Relaxed point defects in AlSeCdSb (R3m)

Each is one defect in a periodic cell, named by the atoms that it adds and removes. Nearby atoms may have rearranged, and its site needn't be the most stable one. Unless it was free, the lattice is the bulk crystal's, which may come from another functional.

One interstitial H atom (Al12Cd12HSb12Se12, charge +1), relaxed in r2SCAN:
49
Lattice="-8.6984 2.511 -7.0806 -2.1746 -8.7886 -7.0806 -10.873 1.2555 7.0806" pbc="T T T"
Se -10.871 -6.306 -11.671
Cd -10.893 -3.781 -10.698
Sb -15.224 -3.778 -7.957
Sb -4.355 -7.553 -7.924
Sb -10.868 -3.793 -7.929
Sb -6.504 -3.787 -7.948
Sb -8.691 -0.043 -7.926
Al -13.057 -5.036 -7.099
Al -8.671 -5.037 -7.108
Al -4.347 -5.046 -7.054
Al -15.202 -1.276 -7.063
Al -10.872 -1.284 -7.067
Al -6.516 -1.289 -7.054
Al -17.295 -5.111 -7.013
Al -8.787 2.427 -6.996
Se -13.111 -5.009 -4.657
Se -8.641 -5.019 -4.668
Se -17.386 -5.056 -4.604
Se -4.352 -5.048 -4.636
Se -19.569 -1.28 -4.613
Se -15.214 -1.282 -4.644
Se -10.874 -1.27 -4.644
Se -6.521 -1.29 -4.636
Se -13.033 2.47 -4.645
Cd -10.88 -6.31 -4.29
Cd -15.24 -6.351 -3.604
Cd -6.503 -6.344 -3.644
Cd -17.378 -2.531 -3.632
Cd -13.036 -2.496 -3.62
Cd -8.717 -2.504 -3.642
Cd -4.363 -2.548 -3.624
Cd -15.176 1.213 -3.621
Cd -10.876 1.222 -3.607
Cd -6.523 1.2 -3.616
H -10.882 -6.351 -2.249
Sb -8.68 -2.556 -0.877
Sb -13.059 -2.532 -0.854
Sb -4.341 -2.538 -0.856
Sb -15.218 1.208 -0.852
Sb -10.868 1.226 -0.84
Sb -6.519 1.227 -0.847
Sb -10.871 -6.32 -0.505
Al -8.688 -0.051 -0.017
Al -13.035 -0.025 0.021
Al -4.347 -0.033 0.012
Al -10.87 -3.691 0.057
Se -8.693 -0.108 2.424
Se -13.058 -0.038 2.443
Cd -10.919 -1.282 3.474

One interstitial H atom (Al12Cd12HSb12Se12, charge -1), loosely relaxed in r2SCAN:
49
Lattice="-8.6984 2.511 -7.0806 -2.1746 -8.7886 -7.0806 -10.873 1.2555 7.0806" pbc="T T T"
Se -10.874 -6.28 -11.762
Cd -10.889 -3.795 -10.739
Sb -6.719 -3.881 -8.149
Sb -15.248 -3.751 -7.954
Sb -10.92 -3.732 -7.958
Sb -4.318 -7.262 -7.833
Sb -8.462 -0.1 -7.838
Al -8.806 -5.089 -7.116
Al -17.424 -5.042 -7.12
Al -13.066 -4.987 -7.075
Al -10.752 -1.211 -7.104
Se -17.396 -5.099 -4.7
Se -13.072 -5.025 -4.654
Se -8.723 -5.038 -4.688
Se -15.25 -1.276 -4.685
Se -10.876 -1.245 -4.667
Se -13.037 2.505 -4.667
Se -4.385 -5.019 -4.565
Se -6.544 -1.291 -4.573
Cd -17.476 -2.569 -3.823
Cd -10.892 -6.292 -3.655
Cd -13.06 -2.511 -3.686
Cd -15.222 1.239 -3.686
Cd -6.555 1.248 -3.659
Cd -6.563 -6.307 -3.648
Cd -8.745 -2.532 -3.649
Cd -4.337 -2.501 -3.613
Cd -10.858 1.265 -3.638
Cd -15.23 -6.299 -3.501
Sb -10.914 -6.305 -0.88
Sb -8.696 -2.544 -0.876
Sb -13.001 -2.433 -0.92
Sb -15.135 1.248 -0.918
Sb -6.515 1.19 -0.878
Sb -10.795 1.3 -0.865
Sb -4.261 -2.46 -0.839
Al -0.077 -0.037 -0.059
Al -10.898 -3.786 -0.038
Al -6.466 -3.734 -0.031
Al -8.678 -0.038 0.004
Al -12.952 0.052 0.005
Al -4.24 0.083 -0.026
Al -16.978 -0.352 0.134
Al -15.317 -3.153 0.163
H -15.565 -1.444 0.649
Se -10.929 -3.741 2.382
Se -13.01 0.017 2.447
Se -8.71 -0.025 2.426
Cd -10.891 -1.263 3.568

One interstitial H atom (Al12Cd12HSb12Se12, atomic moments summing to 0.5 μB), loosely relaxed in r2SCAN:
49
Lattice="-8.6984 2.511 -7.0806 -2.1746 -8.7886 -7.0806 -10.873 1.2555 7.0806" pbc="T T T"
Se -10.89 -6.319 -11.662
Cd -10.877 -3.792 -10.706
Sb -15.239 -3.783 -7.966
Sb -6.498 -3.782 -7.953
Sb -4.351 -7.56 -7.916
Sb -10.872 -3.8 -7.926
Sb -8.695 -0.035 -7.916
Al -13.073 -5.033 -7.101
Al -8.661 -5.031 -7.11
Al -4.341 -5.049 -7.053
Al -15.21 -1.282 -7.066
Al -10.872 -1.288 -7.064
Al -6.515 -1.282 -7.054
Al -17.323 -5.093 -7.005
Al -8.767 2.44 -6.99
Se -13.13 -5.008 -4.675
Se -8.613 -5.004 -4.69
Se -15.208 -1.279 -4.65
Se -17.374 -5.06 -4.593
Se -4.335 -5.049 -4.636
Se -19.564 -1.268 -4.596
Se -10.876 -1.28 -4.642
Se -6.513 -1.276 -4.637
Se -13.042 2.472 -4.643
Cd -10.872 -6.31 -4.193
Cd -6.504 -6.329 -3.659
Cd -8.703 -2.515 -3.658
Cd -15.23 -6.346 -3.609
Cd -17.373 -2.53 -3.643
Cd -13.04 -2.519 -3.63
Cd -4.362 -2.548 -3.629
Cd -15.196 1.219 -3.63
Cd -10.887 1.214 -3.61
Cd -6.521 1.219 -3.624
H -10.858 -6.314 -2.276
Sb -8.692 -2.566 -0.883
Sb -13.048 -2.539 -0.851
Sb -4.345 -2.541 -0.853
Sb -15.218 1.221 -0.849
Sb -10.874 1.223 -0.836
Sb -6.525 1.226 -0.845
Sb -10.879 -6.318 -0.505
Al -8.694 -0.065 -0.019
Al -13.041 -0.029 0.025
Al -4.35 -0.032 0.016
Al -10.869 -3.721 0.072
Se -8.701 -0.129 2.406
Se -13.062 -0.041 2.445
Cd -10.909 -1.28 3.47
